Relaxed surfaces of MnCoGe (Pnma)

Miller indices refer to the conventional cell with roughly a = 6.0 Å, b = 3.8 Å, c = 7.0 Å. A slab's termination, or an adsorbate's site, needn't be the most stable one. Unless it was free, the lattice is the bulk crystal's, which may come from another functional.

A (101) slab (8 Co, 8 Ge and 8 Mn atoms, net moment 33.5 μB), relaxed in RPBE:
24
Lattice="3.8262 0 0 0 9.2448 0 0 0 22.0675" pbc="T T F"
Ge 0.957 0.478 7.058
Mn 2.87 2.282 7.488
Mn 0.957 7.184 7.637
Co 2.87 5.215 7.854
Ge 0.957 3.951 7.995
Co 2.87 9.146 8.327
Co 0.957 1.787 9.149
Ge 2.87 7.019 9.366
Co 0.957 5.69 9.781
Mn 2.87 3.768 9.986
Mn 0.957 8.58 10.267
Ge 2.87 1.161 10.365
Ge 0.957 4.307 11.702
Mn 2.87 6.133 11.801
Mn 0.957 1.7 12.081
Co 2.87 9.023 12.287
Ge 0.957 7.693 12.702
Co 2.87 3.681 12.919
Co 0.957 5.566 13.741
Ge 2.87 1.517 14.072
Co 0.957 0.253 14.213
Mn 2.87 7.528 14.431
Mn 0.957 3.186 14.58
Ge 2.87 4.99 15.01

A (101) slab with C added as an adsorbate (1 C, 16 Co, 16 Ge and 16 Mn atoms, net moment 65.3 μB), relaxed in RPBE with the first 24 atoms held:
49
Lattice="7.6525 0 0 0 9.2448 0 0 0 22.0675" pbc="T T F"
Ge 0.957 0.478 5.808
Ge 4.783 0.478 5.808
Mn 2.87 2.282 6.238
Mn 6.696 2.282 6.238
Mn 0.957 7.184 6.387
Mn 4.783 7.184 6.387
Co 2.87 5.215 6.604
Co 6.696 5.215 6.604
Ge 0.957 3.951 6.745
Ge 4.783 3.951 6.745
Co 2.87 9.146 7.077
Co 6.696 9.146 7.077
Co 0.957 1.787 7.899
Co 4.783 1.787 7.899
Ge 2.87 7.019 8.116
Ge 6.696 7.019 8.116
Co 0.957 5.69 8.531
Co 4.783 5.69 8.531
Mn 2.87 3.768 8.736
Mn 6.696 3.768 8.736
Mn 0.957 8.58 9.017
Mn 4.783 8.58 9.017
Ge 2.87 1.161 9.115
Ge 6.696 1.161 9.115
Ge 4.783 4.27 10.466
Ge 0.957 4.369 10.507
Mn 2.933 6.126 10.539
Mn 6.632 6.126 10.539
Mn 0.957 1.724 10.835
Mn 4.783 1.672 10.825
Co 2.859 9.016 11.043
Co 6.706 9.016 11.043
Ge 0.957 7.629 11.251
Ge 4.783 7.686 11.476
Co 2.85 3.686 11.702
Co 6.715 3.686 11.702
Co 4.783 5.542 12.509
Co 0.956 5.733 12.705
Ge 2.819 1.464 12.835
Ge 6.747 1.464 12.835
Co 4.783 0.273 12.947
Co 0.957 0.062 12.972
Mn 2.905 7.469 13.229
Mn 6.66 7.468 13.229
Mn 4.783 3.088 13.298
Mn 0.957 3.216 13.361
C 0.956 7.541 13.489
Ge 2.936 4.904 13.828
Ge 6.629 4.904 13.828

A (101) slab with O added as an adsorbate (16 Co, 16 Ge, 16 Mn and 1 O atoms, net moment 65.5 μB), relaxed in RPBE with the first 24 atoms held:
49
Lattice="7.6525 0 0 0 9.2448 0 0 0 22.0675" pbc="T T F"
Ge 0.957 0.478 5.808
Ge 4.783 0.478 5.808
Mn 2.87 2.282 6.238
Mn 6.696 2.282 6.238
Mn 0.957 7.184 6.387
Mn 4.783 7.184 6.387
Co 2.87 5.215 6.604
Co 6.696 5.215 6.604
Ge 0.957 3.951 6.745
Ge 4.783 3.951 6.745
Co 2.87 9.146 7.077
Co 6.696 9.146 7.077
Co 0.957 1.787 7.899
Co 4.783 1.787 7.899
Ge 2.87 7.019 8.116
Ge 6.696 7.019 8.116
Co 0.957 5.69 8.531
Co 4.783 5.69 8.531
Mn 2.87 3.768 8.736
Mn 6.696 3.768 8.736
Mn 0.957 8.58 9.017
Mn 4.783 8.58 9.017
Ge 2.87 1.161 9.115
Ge 6.696 1.161 9.115
Ge 0.957 4.317 10.421
Ge 4.783 4.303 10.443
Mn 2.946 6.161 10.569
Mn 6.62 6.161 10.569
Mn 0.957 1.713 10.809
Mn 4.783 1.711 10.819
Co 2.876 9.015 11.068
Co 6.69 9.015 11.068
Ge 0.957 7.663 11.278
Co 2.868 3.696 11.639
Co 6.698 3.696 11.639
Ge 4.783 7.711 11.679
Co 0.957 5.56 12.428
Co 4.783 5.542 12.515
Ge 2.841 1.557 12.778
Ge 6.724 1.557 12.778
Co 0.957 0.249 12.96
Co 4.783 0.385 12.956
Mn 0.957 3.198 13.322
Mn 4.783 3.159 13.334
Mn 2.531 7.473 13.331
Mn 7.035 7.473 13.331
Ge 2.868 4.954 13.74
Ge 6.697 4.954 13.74
O 0.957 8.116 14.251

A (101) slab (16 Co, 16 Ge and 16 Mn atoms, net moment 67.1 μB), relaxed in RPBE with the first 24 atoms held:
48
Lattice="7.6525 0 0 0 9.2448 0 0 0 22.0675" pbc="T T F"
Ge 0.957 0.478 5.808
Ge 4.783 0.478 5.808
Mn 2.87 2.282 6.238
Mn 6.696 2.282 6.238
Mn 0.957 7.184 6.387
Mn 4.783 7.184 6.387
Co 2.87 5.215 6.604
Co 6.696 5.215 6.604
Ge 0.957 3.951 6.745
Ge 4.783 3.951 6.745
Co 2.87 9.146 7.077
Co 6.696 9.146 7.077
Co 0.957 1.787 7.899
Co 4.783 1.787 7.899
Ge 2.87 7.019 8.116
Ge 6.696 7.019 8.116
Co 0.957 5.69 8.531
Co 4.783 5.69 8.531
Mn 2.87 3.768 8.736
Mn 6.696 3.768 8.736
Mn 0.957 8.58 9.017
Mn 4.783 8.58 9.017
Ge 2.87 1.161 9.115
Ge 6.696 1.161 9.115
Ge 0.957 4.313 10.454
Ge 4.783 4.314 10.454
Mn 2.871 6.14 10.55
Mn 6.695 6.14 10.55
Mn 0.957 1.707 10.831
Mn 4.783 1.707 10.831
Co 2.867 9.028 11.039
Co 6.698 9.028 11.039
Ge 0.957 7.696 11.457
Ge 4.783 7.701 11.454
Co 2.87 3.684 11.665
Co 6.695 3.684 11.665
Co 0.957 5.568 12.495
Co 4.783 5.573 12.494
Ge 2.869 1.52 12.825
Ge 6.696 1.52 12.825
Co 0.957 0.257 12.966
Co 4.783 0.259 12.965
Mn 2.872 7.532 13.184
Mn 6.694 7.532 13.184
Mn 0.957 3.193 13.336
Mn 4.783 3.189 13.34
Ge 2.87 4.991 13.759
Ge 6.695 4.991 13.759
